Relaxed structures from a DFT study of an adlayer of SiH3 on Si-terminated Mo5Si3(110)

They can include metastable forms and reference structures, such as a clean host or a free molecule. Learned potentials proposed many of the starting structures, and made any amorphous part.

A slab (H3Mo30Si25), relaxed in rev-vdW-DF2 with the first 21 atoms held:
58
Lattice="10.0396 0 0 -0.743 10.012 0 0 0 22.5" pbc="T T F"
Si 9.141 0.834 6
Si 7.344 2.503 6
Si 5.547 4.172 6
Si 3.75 5.84 6
Si 1.953 7.509 6
Si 0.156 9.178 6
Mo 6.842 0.161 7.01
Mo 1.4 1.508 7.01
Mo 3.248 3.498 7.01
Mo 7.846 4.845 7.01
Mo -0.346 6.835 7.01
Mo 4.251 8.183 7.01
Si 4.121 0.834 7.129
Si 0.527 4.172 7.129
Si 6.973 7.509 7.129
Mo 8.93 2.409 8.058
Mo 5.758 2.597 8.058
Mo 5.335 5.746 8.058
Mo 2.164 5.935 8.058
Mo 1.741 9.083 8.058
Mo 8.61 9.272 8.058
Mo 5.002 0.013 9.427
Si 0.773 0.834 9.379
Si 7.467 0.835 9.379
Mo 3.237 1.651 9.427
Mo 1.408 3.35 9.421
Si 3.875 4.171 9.379
Si 7.229 4.181 9.4
Si 0.271 7.5 9.387
Si 3.626 7.507 9.379
Mo 6.088 8.326 9.421
Mo -0.362 4.994 9.452
Mo 7.858 6.683 9.453
Mo 8.922 2.44 10.737
Mo 5.754 2.592 10.716
Mo 5.368 5.74 10.737
Mo 2.141 5.923 10.729
Mo 1.741 9.083 10.717
Mo 8.6 9.247 10.729
Mo 6.826 0.132 11.724
Mo 1.399 1.511 11.733
Mo 3.221 3.48 11.724
Mo 4.255 8.181 11.733
Si 4.117 0.83 11.833
Si 0.547 4.147 11.809
Si 6.947 7.526 11.809
Mo 7.833 4.831 11.94
Mo -0.324 6.858 11.856
Si 9.133 0.832 12.733
Si 3.748 5.832 12.733
Si 7.305 2.439 12.773
Si 5.486 4.128 12.773
Si 1.985 7.515 12.771
Si 0.159 9.21 12.771
H 7.887 4.889 13.792
Si 8.98 6.058 14.087
H -0.165 5.25 14.98
H 8.114 6.89 14.987

A slab (H3Mo30Si25), relaxed in rev-vdW-DF2 with the first 21 atoms held:
58
Lattice="10.0396 0 0 -0.743 10.012 0 0 0 22.5" pbc="T T F"
Si 9.141 0.834 6
Si 7.344 2.503 6
Si 5.547 4.172 6
Si 3.75 5.84 6
Si 1.953 7.509 6
Si 0.156 9.178 6
Mo 6.842 0.161 7.01
Mo 1.4 1.508 7.01
Mo 3.248 3.498 7.01
Mo 7.846 4.845 7.01
Mo -0.346 6.835 7.01
Mo 4.251 8.183 7.01
Si 4.121 0.834 7.129
Si 0.527 4.172 7.129
Si 6.973 7.509 7.129
Mo 8.93 2.409 8.058
Mo 5.758 2.597 8.058
Mo 5.335 5.746 8.058
Mo 2.164 5.935 8.058
Mo 1.741 9.083 8.058
Mo 8.61 9.272 8.058
Mo 5.017 0.002 9.411
Si 0.781 0.842 9.374
Si 7.474 0.827 9.369
Si 3.867 4.165 9.374
Si 7.221 4.164 9.37
Mo -0.349 4.985 9.427
Mo 7.862 6.683 9.423
Si 0.287 7.509 9.371
Si 3.634 7.503 9.369
Mo 6.096 8.322 9.421
Mo 3.253 1.641 9.536
Mo 1.423 3.34 9.456
Mo 8.936 2.396 10.742
Mo 5.72 2.584 10.73
Mo 5.342 5.744 10.712
Mo 2.178 5.929 10.742
Mo 1.752 9.123 10.73
Mo 8.612 9.266 10.712
Mo 6.851 0.141 11.711
Mo 7.872 4.848 11.705
Mo -0.347 6.809 11.705
Mo 4.272 8.176 11.711
Si 0.52 4.178 11.817
Si 6.978 7.504 11.827
Si 4.233 0.731 11.894
Mo 1.286 1.486 11.871
Mo 3.262 3.613 11.871
Si 7.322 2.508 12.735
Si 1.947 7.531 12.735
Si 9.062 0.78 12.826
Si 5.623 4.218 12.773
Si 3.798 5.922 12.826
Si 0.115 9.099 12.773
Si 3.039 1.838 13.63
H 1.379 1.715 13.681
H 3.044 3.502 13.682
H 3.332 1.564 15.065

A slab (H6Mo30Si26), relaxed in rev-vdW-DF2 with the first 21 atoms held:
62
Lattice="10.0396 0 0 -0.743 10.012 0 0 0 22.5" pbc="T T F"
Si 9.141 0.834 6
Si 7.344 2.503 6
Si 5.547 4.172 6
Si 3.75 5.84 6
Si 1.953 7.509 6
Si 0.156 9.178 6
Mo 6.842 0.161 7.01
Mo 1.4 1.508 7.01
Mo 3.248 3.498 7.01
Mo 7.846 4.845 7.01
Mo -0.346 6.835 7.01
Mo 4.251 8.183 7.01
Si 4.121 0.834 7.129
Si 0.527 4.172 7.129
Si 6.973 7.509 7.129
Mo 8.93 2.409 8.058
Mo 5.758 2.597 8.058
Mo 5.335 5.746 8.058
Mo 2.164 5.935 8.058
Mo 1.741 9.083 8.058
Mo 8.61 9.272 8.058
Si 0.773 0.833 9.379
Si 7.459 0.826 9.385
Mo 3.234 1.652 9.416
Mo 1.408 3.347 9.416
Si 3.874 4.172 9.38
Si 7.226 4.181 9.399
Mo 7.858 6.679 9.441
Si 0.271 7.5 9.385
Si 3.635 7.515 9.399
Mo 6.079 8.331 9.441
Mo 5.008 0.005 9.451
Mo -0.366 4.994 9.451
Mo 8.908 2.424 10.726
Mo 5.758 2.584 10.717
Mo 2.151 5.934 10.718
Mo 1.758 9.063 10.726
Mo 8.597 9.259 10.734
Mo 5.339 5.75 10.754
Mo 1.397 1.505 11.729
Mo 3.212 3.46 11.718
Mo 6.856 0.154 11.847
Si 4.091 0.849 11.792
Si 0.544 4.142 11.791
Mo -0.354 6.849 11.847
Si 6.969 7.505 11.77
Mo 7.824 4.84 11.938
Mo 4.248 8.161 11.938
Si 9.166 0.844 12.756
Si 7.308 2.472 12.78
Si 5.482 4.12 12.761
Si 3.703 5.772 12.761
Si 1.924 7.471 12.779
Si 0.164 9.203 12.756
H 7.886 4.894 13.795
H 4.295 8.228 13.795
Si 9.021 6.015 14.087
Si 5.332 9.442 14.087
H 5.166 0.278 14.927
H -0.104 5.171 14.926
H 8.21 6.845 15.037
H 6.219 8.693 15.035

A slab (H6Mo30Si26), relaxed in rev-vdW-DF2 with the first 21 atoms held:
62
Lattice="10.0396 0 0 -0.743 10.012 0 0 0 22.5" pbc="T T F"
Si 9.141 0.834 6
Si 7.344 2.503 6
Si 5.547 4.172 6
Si 3.75 5.84 6
Si 1.953 7.509 6
Si 0.156 9.178 6
Mo 6.842 0.161 7.01
Mo 1.4 1.508 7.01
Mo 3.248 3.498 7.01
Mo 7.846 4.845 7.01
Mo -0.346 6.835 7.01
Mo 4.251 8.183 7.01
Si 4.121 0.834 7.129
Si 0.527 4.172 7.129
Si 6.973 7.509 7.129
Mo 8.93 2.409 8.058
Mo 5.758 2.597 8.058
Mo 5.335 5.746 8.058
Mo 2.164 5.935 8.058
Mo 1.741 9.083 8.058
Mo 8.61 9.272 8.058
Si 0.776 0.831 9.38
Si 7.462 0.827 9.386
Mo 3.237 1.655 9.415
Mo 1.412 3.351 9.415
Si 3.872 4.175 9.38
Si 7.226 4.179 9.385
Mo 7.861 6.682 9.443
Si 0.27 7.498 9.4
Si 3.635 7.52 9.401
Mo 6.084 8.336 9.443
Mo 5.012 0.009 9.452
Mo -0.363 4.997 9.451
Mo 8.925 2.416 10.718
Mo 5.763 2.59 10.717
Mo 5.332 5.767 10.742
Mo 2.142 5.949 10.725
Mo 1.763 9.069 10.725
Mo 8.614 9.251 10.742
Mo 1.414 1.531 11.724
Mo 3.234 3.475 11.724
Si 4.098 0.855 11.792
Si 0.551 4.151 11.791
Si 6.973 7.509 11.771
Mo 6.875 0.181 11.854
Mo 7.814 4.825 11.853
Mo -0.369 6.839 11.937
Mo 4.275 8.179 11.937
Si 9.183 0.848 12.754
Si 7.343 2.503 12.775
Si 5.505 4.157 12.754
Si 3.709 5.788 12.758
Si 1.953 7.51 12.778
Si 0.197 9.23 12.758
H -0.424 6.789 13.794
H 4.33 8.228 13.794
Si 8.589 5.567 14.089
Si 5.357 9.45 14.09
H 5.189 0.275 14.939
H 9.5 4.73 14.939
H 7.687 6.313 15.028
H 6.259 8.703 15.028

A slab (H6Mo30Si26), relaxed in rev-vdW-DF2 with the first 21 atoms held:
62
Lattice="10.0396 0 0 -0.743 10.012 0 0 0 22.5" pbc="T T F"
Si 9.141 0.834 6
Si 7.344 2.503 6
Si 5.547 4.172 6
Si 3.75 5.84 6
Si 1.953 7.509 6
Si 0.156 9.178 6
Mo 6.842 0.161 7.01
Mo 1.4 1.508 7.01
Mo 3.248 3.498 7.01
Mo 7.846 4.845 7.01
Mo -0.346 6.835 7.01
Mo 4.251 8.183 7.01
Si 4.121 0.834 7.129
Si 0.527 4.172 7.129
Si 6.973 7.509 7.129
Mo 8.93 2.409 8.058
Mo 5.758 2.597 8.058
Mo 5.335 5.746 8.058
Mo 2.164 5.935 8.058
Mo 1.741 9.083 8.058
Mo 8.61 9.272 8.058
Si 0.774 0.842 9.373
Si 7.474 0.827 9.371
Mo 1.426 3.336 9.441
Si 3.869 4.165 9.371
Si 7.232 4.172 9.393
Mo -0.359 4.99 9.438
Mo 7.864 6.675 9.44
Si 0.274 7.5 9.373
Si 3.635 7.499 9.367
Mo 6.092 8.322 9.413
Mo 4.271 10.009 9.412
Mo 3.246 1.641 9.534
Mo 5.722 2.588 10.711
Mo 5.358 5.718 10.727
Mo 2.173 5.951 10.749
Mo 1.732 9.102 10.717
Mo 8.618 9.251 10.718
Mo 8.917 2.399 10.76
Mo 6.849 0.115 11.705
Mo 4.272 8.164 11.707
Mo 3.199 3.627 11.849
Si 0.53 4.162 11.764
Mo -0.32 6.829 11.808
Si 6.959 7.511 11.79
Si 4.228 0.71 11.888
Mo 1.296 1.484 11.858
Mo 7.861 4.823 11.89
Si 9.065 0.773 12.819
Si 7.261 2.444 12.76
Si 5.549 4.152 12.797
Si 3.802 5.913 12.817
Si 1.975 7.553 12.763
Si 0.119 9.132 12.795
Si 3.1 1.893 13.61
H 2.901 3.578 13.632
H 1.474 1.636 13.682
H 7.944 4.84 13.749
Si 9.029 6.011 14.043
H -0.09 5.196 14.91
H 8.181 6.827 14.975
H 3.418 1.681 15.05

A slab (H6Mo30Si26), relaxed in rev-vdW-DF2 with the first 21 atoms held:
62
Lattice="10.0396 0 0 -0.743 10.012 0 0 0 22.5" pbc="T T F"
Si 9.141 0.834 6
Si 7.344 2.503 6
Si 5.547 4.172 6
Si 3.75 5.84 6
Si 1.953 7.509 6
Si 0.156 9.178 6
Mo 6.842 0.161 7.01
Mo 1.4 1.508 7.01
Mo 3.248 3.498 7.01
Mo 7.846 4.845 7.01
Mo -0.346 6.835 7.01
Mo 4.251 8.183 7.01
Si 4.121 0.834 7.129
Si 0.527 4.172 7.129
Si 6.973 7.509 7.129
Mo 8.93 2.409 8.058
Mo 5.758 2.597 8.058
Mo 5.335 5.746 8.058
Mo 2.164 5.935 8.058
Mo 1.741 9.083 8.058
Mo 8.61 9.272 8.058
Si 0.781 0.834 9.366
Si 7.468 0.822 9.373
Si 3.868 4.169 9.37
Si 7.216 4.168 9.369
Mo -0.355 4.987 9.422
Mo 7.862 6.682 9.412
Si 0.287 7.51 9.372
Si 3.637 7.514 9.392
Mo 6.087 8.329 9.442
Mo 4.281 10.01 9.437
Mo 3.245 1.645 9.52
Mo 1.421 3.336 9.453
Mo 8.924 2.384 10.731
Mo 5.743 2.587 10.742
Mo 5.321 5.766 10.723
Mo 2.185 5.925 10.732
Mo 1.764 9.088 10.746
Mo 8.606 9.275 10.715
Mo 7.865 4.845 11.7
Mo -0.358 6.808 11.698
Mo 6.869 0.169 11.815
Mo 1.277 1.505 11.841
Mo 3.263 3.562 11.839
Si 0.511 4.182 11.809
Si 7.005 7.478 11.783
Si 4.217 0.755 11.858
Mo 4.258 8.17 11.907
Si 9.097 0.787 12.846
Si 7.34 2.543 12.766
Si 5.611 4.232 12.761
Si 3.744 5.841 12.839
Si 1.893 7.481 12.77
Si 0.107 9.109 12.77
H 1.329 1.767 13.64
Si 3.002 1.758 13.623
H 3.145 3.389 13.675
H 4.359 8.201 13.765
Si 5.546 9.272 14.044
H 6.459 8.385 14.84
H 5.527 0.081 15.046
H 3.233 1.465 15.064

A slab (H9Mo30Si27), relaxed in rev-vdW-DF2 with the first 21 atoms held:
66
Lattice="10.0396 0 0 -0.743 10.012 0 0 0 22.5" pbc="T T F"
Si 9.141 0.834 6
Si 7.344 2.503 6
Si 5.547 4.172 6
Si 3.75 5.84 6
Si 1.953 7.509 6
Si 0.156 9.178 6
Mo 6.842 0.161 7.01
Mo 1.4 1.508 7.01
Mo 3.248 3.498 7.01
Mo 7.846 4.845 7.01
Mo -0.346 6.835 7.01
Mo 4.251 8.183 7.01
Si 4.121 0.834 7.129
Si 0.527 4.172 7.129
Si 6.973 7.509 7.129
Mo 8.93 2.409 8.058
Mo 5.758 2.597 8.058
Mo 5.335 5.746 8.058
Mo 2.164 5.935 8.058
Mo 1.741 9.083 8.058
Mo 8.61 9.272 8.058
Mo 5.008 0 9.44
Si 0.78 0.84 9.397
Si 7.459 0.825 9.383
Mo 3.224 1.656 9.44
Mo 1.414 3.337 9.44
Si 3.865 4.162 9.383
Si 7.226 4.178 9.397
Mo -0.37 4.994 9.44
Mo 7.859 6.675 9.44
Si 0.271 7.5 9.383
Si 3.632 7.515 9.397
Mo 6.075 8.331 9.44
Mo 8.92 2.399 10.74
Mo 5.753 2.591 10.719
Mo 5.326 5.736 10.74
Mo 2.158 5.928 10.719
Mo 1.732 9.073 10.74
Mo 8.604 9.266 10.719
Mo 6.83 0.147 11.84
Si 4.114 0.825 11.757
Mo 3.236 3.484 11.84
Si 0.52 4.161 11.757
Mo -0.358 6.821 11.84
Si 6.965 7.499 11.757
Mo 1.386 1.492 11.933
Mo 7.831 4.83 11.934
Mo 4.237 8.167 11.934
Si 9.107 0.792 12.775
Si 7.303 2.466 12.775
Si 5.513 4.128 12.775
Si 3.709 5.803 12.775
Si 1.919 7.466 12.775
Si 0.114 9.14 12.776
H 1.443 1.55 13.795
H 7.885 4.89 13.796
H 4.289 8.229 13.796
Si 2.531 2.71 14.089
Si 8.977 6.047 14.089
Si 5.383 9.383 14.089
H 5.278 0.214 14.992
H 3.434 1.914 14.981
H 1.678 3.551 14.989
H -0.16 5.249 14.979
H 8.126 6.889 14.991
H 6.287 8.584 14.977

A slab (H9Mo30Si27), relaxed in rev-vdW-DF2 with the first 21 atoms held:
66
Lattice="10.0396 0 0 -0.743 10.012 0 0 0 22.5" pbc="T T F"
Si 9.141 0.834 6
Si 7.344 2.503 6
Si 5.547 4.172 6
Si 3.75 5.84 6
Si 1.953 7.509 6
Si 0.156 9.178 6
Mo 6.842 0.161 7.01
Mo 1.4 1.508 7.01
Mo 3.248 3.498 7.01
Mo 7.846 4.845 7.01
Mo -0.346 6.835 7.01
Mo 4.251 8.183 7.01
Si 4.121 0.834 7.129
Si 0.527 4.172 7.129
Si 6.973 7.509 7.129
Mo 8.93 2.409 8.058
Mo 5.758 2.597 8.058
Mo 5.335 5.746 8.058
Mo 2.164 5.935 8.058
Mo 1.741 9.083 8.058
Mo 8.61 9.272 8.058
Si 0.777 0.833 9.364
Si 7.469 0.82 9.372
Mo 1.424 3.33 9.436
Si 3.87 4.168 9.37
Si 7.227 4.176 9.389
Mo -0.365 4.993 9.436
Mo 7.864 6.673 9.428
Si 0.275 7.502 9.373
Si 3.639 7.508 9.389
Mo 6.083 8.327 9.435
Mo 4.278 10.004 9.44
Mo 3.239 1.645 9.517
Mo 8.904 2.39 10.745
Mo 5.744 2.59 10.722
Mo 5.337 5.736 10.742
Mo 2.18 5.94 10.736
Mo 1.75 9.074 10.733
Mo 8.617 9.264 10.721
Mo 6.868 0.138 11.807
Mo 1.271 1.504 11.828
Mo 3.211 3.572 11.827
Si 0.53 4.16 11.754
Mo -0.335 6.829 11.795
Si 6.99 7.488 11.751
Si 4.211 0.745 11.855
Mo 7.856 4.83 11.884
Mo 4.266 8.156 11.901
Si 9.092 0.78 12.845
Si 7.273 2.479 12.783
Si 5.547 4.167 12.797
Si 3.738 5.837 12.838
Si 1.921 7.503 12.793
Si 0.114 9.138 12.804
H 1.376 1.714 13.64
Si 3.031 1.795 13.61
H 3.022 3.45 13.644
H 7.982 4.82 13.746
H 4.369 8.183 13.762
Si 9.127 5.93 14.034
Si 5.526 9.28 14.047
H 0.035 5.051 14.806
H 6.435 8.419 14.871
H 5.481 0.098 15.02
H 3.277 1.548 15.058
H 8.363 6.721 15.054

A slab (H9Mo30Si27), relaxed in rev-vdW-DF2 with the first 21 atoms held:
66
Lattice="10.0396 0 0 -0.743 10.012 0 0 0 22.5" pbc="T T F"
Si 9.141 0.834 6
Si 7.344 2.503 6
Si 5.547 4.172 6
Si 3.75 5.84 6
Si 1.953 7.509 6
Si 0.156 9.178 6
Mo 6.842 0.161 7.01
Mo 1.4 1.508 7.01
Mo 3.248 3.498 7.01
Mo 7.846 4.845 7.01
Mo -0.346 6.835 7.01
Mo 4.251 8.183 7.01
Si 4.121 0.834 7.129
Si 0.527 4.172 7.129
Si 6.973 7.509 7.129
Mo 8.93 2.409 8.058
Mo 5.758 2.597 8.058
Mo 5.335 5.746 8.058
Mo 2.164 5.935 8.058
Mo 1.741 9.083 8.058
Mo 8.61 9.272 8.058
Mo 5.01 0.015 9.415
Si 7.457 0.836 9.398
Si 0.764 0.853 9.371
Mo 3.228 1.666 9.44
Mo 1.417 3.348 9.438
Si 3.875 4.156 9.399
Si 7.234 4.172 9.408
Mo -0.366 4.997 9.437
Mo 7.867 6.684 9.439
Si 0.28 7.496 9.38
Si 3.62 7.511 9.378
Mo 6.085 8.334 9.418
Mo 5.356 5.746 10.715
Mo 1.735 9.094 10.714
Mo 8.603 9.28 10.713
Mo 8.921 2.402 10.784
Mo 5.747 2.615 10.764
Mo 2.168 5.916 10.752
Mo 4.246 8.19 11.724
Si 4.133 0.835 11.752
Mo 1.402 1.498 11.807
Si 0.511 4.182 11.752
Mo -0.305 6.875 11.833
Si 6.969 7.523 11.761
Mo 6.823 0.107 11.873
Mo 3.225 3.504 11.926
Mo 7.854 4.906 11.934
Si 9.153 0.788 12.77
Si 7.372 2.577 12.849
Si 5.535 4.213 12.767
Si 3.792 5.902 12.768
Si 1.999 7.535 12.772
Si 0.157 9.185 12.779
H 5.533 9.58 13.544
H 3.111 3.488 13.793
H 7.885 4.965 13.786
Si 2.007 2.332 14.063
Si 8.915 6.197 14.072
Si 6.56 1.048 14.357
H 5.171 1.325 14.838
H 1.054 3.141 14.892
H 7.993 7.062 14.885
H 2.806 1.503 15.026
H -0.258 5.466 15.054
H 7.432 0.598 15.478

A slab (H15Mo30Si29), relaxed in rev-vdW-DF2 with the first 21 atoms held:
74
Lattice="10.0396 0 0 -0.743 10.012 0 0 0 22.5" pbc="T T F"
Si 9.141 0.834 6
Si 7.344 2.503 6
Si 5.547 4.172 6
Si 3.75 5.84 6
Si 1.953 7.509 6
Si 0.156 9.178 6
Mo 6.842 0.161 7.01
Mo 1.4 1.508 7.01
Mo 3.248 3.498 7.01
Mo 7.846 4.845 7.01
Mo -0.346 6.835 7.01
Mo 4.251 8.183 7.01
Si 4.121 0.834 7.129
Si 0.527 4.172 7.129
Si 6.973 7.509 7.129
Mo 8.93 2.409 8.058
Mo 5.758 2.597 8.058
Mo 5.335 5.746 8.058
Mo 2.164 5.935 8.058
Mo 1.741 9.083 8.058
Mo 8.61 9.272 8.058
Mo 5.004 0 9.44
Si 0.773 0.826 9.396
Si 7.481 0.804 9.374
Mo 3.226 1.657 9.422
Mo 1.408 3.335 9.425
Si 3.872 4.179 9.379
Si 7.205 4.201 9.391
Mo -0.369 4.994 9.43
Mo 7.859 6.684 9.432
Si 0.298 7.503 9.383
Si 3.608 7.519 9.4
Mo 6.074 8.326 9.429
Mo 8.909 2.408 10.723
Mo 5.76 2.584 10.704
Mo 5.331 5.743 10.796
Mo 2.162 5.928 10.758
Mo 1.73 9.088 10.792
Mo 8.599 9.271 10.778
Si 0.521 4.169 11.743
Si 6.954 7.51 11.747
Mo 6.824 0.159 11.805
Si 4.09 0.846 11.752
Mo 3.259 3.49 11.778
Mo -0.349 6.822 11.785
Mo 1.362 1.521 11.877
Mo 7.838 4.829 11.897
Mo 4.224 8.182 11.882
Si 9.101 0.853 12.767
Si 7.313 2.469 12.788
Si 5.522 4.061 12.772
Si 1.918 7.453 12.771
Si 3.739 5.787 12.915
Si 0.128 9.138 12.91
H 1.366 1.631 13.721
H 4.203 8.301 13.741
H 7.826 4.955 13.753
Si 2.433 2.832 14.02
Si 8.895 6.14 14.04
Si 5.281 9.483 14.046
H 1.5 3.687 14.826
H 7.984 7.017 14.848
H 5.126 0.338 14.877
H 3.273 2.083 15.009
H -0.295 5.394 15.024
H 6.145 8.728 15.011
Si 4.142 5.883 15.244
Si 0.487 9.245 15.243
H 5.603 6.117 15.462
H 1.924 9.588 15.475
H 0.373 0.298 15.855
H 3.76 4.6 15.91
H 3.374 7.009 15.863
H 0.195 7.935 15.902

A slab (H15Mo30Si29), relaxed in rev-vdW-DF2 with the first 21 atoms held:
74
Lattice="10.0396 0 0 -0.743 10.012 0 0 0 22.5" pbc="T T F"
Si 9.141 0.834 6
Si 7.344 2.503 6
Si 5.547 4.172 6
Si 3.75 5.84 6
Si 1.953 7.509 6
Si 0.156 9.178 6
Mo 6.842 0.161 7.01
Mo 1.4 1.508 7.01
Mo 3.248 3.498 7.01
Mo 7.846 4.845 7.01
Mo -0.346 6.835 7.01
Mo 4.251 8.183 7.01
Si 4.121 0.834 7.129
Si 0.527 4.172 7.129
Si 6.973 7.509 7.129
Mo 8.93 2.409 8.058
Mo 5.758 2.597 8.058
Mo 5.335 5.746 8.058
Mo 2.164 5.935 8.058
Mo 1.741 9.083 8.058
Mo 8.61 9.272 8.058
Mo 5.005 0.004 9.441
Si 0.782 0.82 9.396
Si 7.463 0.83 9.376
Mo 3.227 1.655 9.415
Mo 1.412 3.335 9.429
Si 3.888 4.165 9.379
Si 7.205 4.178 9.396
Mo 9.667 4.992 9.429
Mo 7.857 6.678 9.415
Si 0.271 7.522 9.38
Si 3.632 7.515 9.396
Mo 6.079 8.329 9.441
Mo 8.927 2.405 10.723
Mo 2.153 5.923 10.698
Mo 5.761 2.588 10.777
Mo 5.329 5.742 10.795
Mo 1.738 9.078 10.795
Mo 8.599 9.274 10.777
Si 4.095 0.844 11.743
Si 6.984 7.483 11.742
Mo 6.826 0.143 11.802
Mo 3.234 3.507 11.777
Si 0.523 4.167 11.753
Mo -0.337 6.823 11.777
Mo 1.372 1.511 11.874
Mo 7.851 4.817 11.873
Mo 4.242 8.173 11.897
Si 9.107 0.852 12.777
Si 7.363 2.471 12.778
Si 3.654 5.801 12.775
Si 1.919 7.413 12.775
Si 5.501 4.144 12.909
Si 0.13 9.132 12.909
H 1.41 1.584 13.719
H 7.923 4.859 13.718
H 4.297 8.222 13.774
Si 2.533 2.733 14.023
Si 8.989 6.059 14.023
Si 5.379 9.389 14.062
H 3.416 1.892 14.892
H -0.174 5.268 14.947
H 8.087 6.876 14.897
H 5.278 0.229 14.962
H 1.684 3.548 14.951
H 6.296 8.608 14.956
Si 5.563 4.538 15.239
Si 0.514 9.219 15.24
H 5.718 6.01 15.46
H 1.969 9.484 15.464
H 0.46 0.312 15.863
H 6.729 3.83 15.857
H 4.302 4.089 15.904
H 0.162 7.924 15.899

A slab (H15Mo30Si29), relaxed in rev-vdW-DF2 with the first 21 atoms held:
74
Lattice="10.0396 0 0 -0.743 10.012 0 0 0 22.5" pbc="T T F"
Si 9.141 0.834 6
Si 7.344 2.503 6
Si 5.547 4.172 6
Si 3.75 5.84 6
Si 1.953 7.509 6
Si 0.156 9.178 6
Mo 6.842 0.161 7.01
Mo 1.4 1.508 7.01
Mo 3.248 3.498 7.01
Mo 7.846 4.845 7.01
Mo -0.346 6.835 7.01
Mo 4.251 8.183 7.01
Si 4.121 0.834 7.129
Si 0.527 4.172 7.129
Si 6.973 7.509 7.129
Mo 8.93 2.409 8.058
Mo 5.758 2.597 8.058
Mo 5.335 5.746 8.058
Mo 2.164 5.935 8.058
Mo 1.741 9.083 8.058
Mo 8.61 9.272 8.058
Mo 5.006 0.004 9.415
Si 0.781 0.841 9.395
Si 7.46 0.847 9.38
Mo 3.228 1.654 9.442
Mo 1.411 3.341 9.442
Si 3.869 4.166 9.377
Si 7.228 4.157 9.396
Mo -0.367 4.993 9.415
Mo 7.857 6.673 9.429
Si 0.293 7.502 9.38
Si 3.611 7.515 9.396
Mo 6.073 8.329 9.429
Mo 5.331 5.742 10.722
Mo 8.599 9.26 10.698
Mo 8.926 2.403 10.794
Mo 5.748 2.599 10.776
Mo 2.166 5.925 10.776
Mo 1.736 9.08 10.794
Si 4.133 0.808 11.744
Si 0.5 4.181 11.743
Mo 6.851 0.149 11.778
Mo 3.231 3.48 11.806
Mo -0.358 6.843 11.778
Si 6.968 7.505 11.752
Mo 1.391 1.497 11.899
Mo 7.816 4.848 11.874
Mo 4.256 8.153 11.874
Si 9.108 0.737 12.775
Si 5.513 4.187 12.777
Si 3.768 5.808 12.777
Si 0.062 9.138 12.775
Si 7.32 2.457 12.907
Si 1.909 7.481 12.909
H 7.848 4.929 13.718
H 4.333 8.193 13.718
H 1.44 1.549 13.774
Si 8.974 6.071 14.023
Si 5.389 9.4 14.023
Si 2.522 2.715 14.064
H 5.227 0.204 14.892
H -0.184 5.229 14.893
H 3.435 1.936 14.962
H 1.676 3.569 14.961
H 8.127 6.889 14.95
H 6.267 8.616 14.951
Si 7.706 2.539 15.239
Si 1.964 7.875 15.24
H 9.162 2.799 15.462
H 2.109 9.348 15.461
H 7.348 1.247 15.9
H 6.915 3.65 15.859
H 3.134 7.176 15.86
H 0.704 7.418 15.902

A slab (H15Mo30Si29), relaxed in rev-vdW-DF2 with the first 21 atoms held:
74
Lattice="10.0396 0 0 -0.743 10.012 0 0 0 22.5" pbc="T T F"
Si 9.141 0.834 6
Si 7.344 2.503 6
Si 5.547 4.172 6
Si 3.75 5.84 6
Si 1.953 7.509 6
Si 0.156 9.178 6
Mo 6.842 0.161 7.01
Mo 1.4 1.508 7.01
Mo 3.248 3.498 7.01
Mo 7.846 4.845 7.01
Mo -0.346 6.835 7.01
Mo 4.251 8.183 7.01
Si 4.121 0.834 7.129
Si 0.527 4.172 7.129
Si 6.973 7.509 7.129
Mo 8.93 2.409 8.058
Mo 5.758 2.597 8.058
Mo 5.335 5.746 8.058
Mo 2.164 5.935 8.058
Mo 1.741 9.083 8.058
Mo 8.61 9.272 8.058
Mo 5.009 0.006 9.434
Si 0.804 0.825 9.372
Si 7.439 0.848 9.376
Mo 3.237 1.665 9.432
Mo 1.422 3.349 9.438
Si 3.86 4.186 9.402
Si 7.21 4.17 9.379
Mo -0.363 4.999 9.422
Mo 7.868 6.687 9.424
Si 0.288 7.507 9.398
Si 3.64 7.492 9.403
Mo 6.083 8.338 9.434
Mo 8.933 2.4 10.706
Mo 8.62 9.279 10.708
Mo 5.747 2.604 10.796
Mo 5.333 5.75 10.764
Mo 2.157 5.938 10.786
Mo 1.751 9.085 10.787
Si 0.512 4.192 11.748
Si 6.979 7.507 11.743
Mo 6.873 0.186 11.818
Si 4.123 0.841 11.751
Mo 1.379 1.509 11.808
Mo 7.846 4.809 11.783
Mo 3.234 3.497 11.884
Mo -0.385 6.859 11.876
Mo 4.287 8.188 11.876
Si 9.148 0.831 12.778
Si 7.412 2.508 12.777
Si 3.765 5.843 12.758
Si 0.124 9.202 12.764
Si 5.591 4.184 12.918
Si 1.952 7.509 12.892
H 3.148 3.48 13.747
H -0.478 6.847 13.719
H 4.331 8.211 13.722
Si 8.465 5.672 14.021
Si 5.375 9.414 14.047
Si 2.049 2.318 14.051
H 7.537 6.517 14.842
H 5.204 0.207 14.921
H 1.141 3.137 14.919
H 2.876 1.479 14.979
H 9.298 4.898 14.996
H 6.267 8.641 14.973
Si 1.923 7.245 15.242
Si 5.522 3.873 15.264
H 1.739 5.793 15.546
H 5.235 2.439 15.564
H 0.771 8.005 15.827
H 6.827 4.237 15.895
H 4.436 4.715 15.859
H 3.199 7.722 15.856
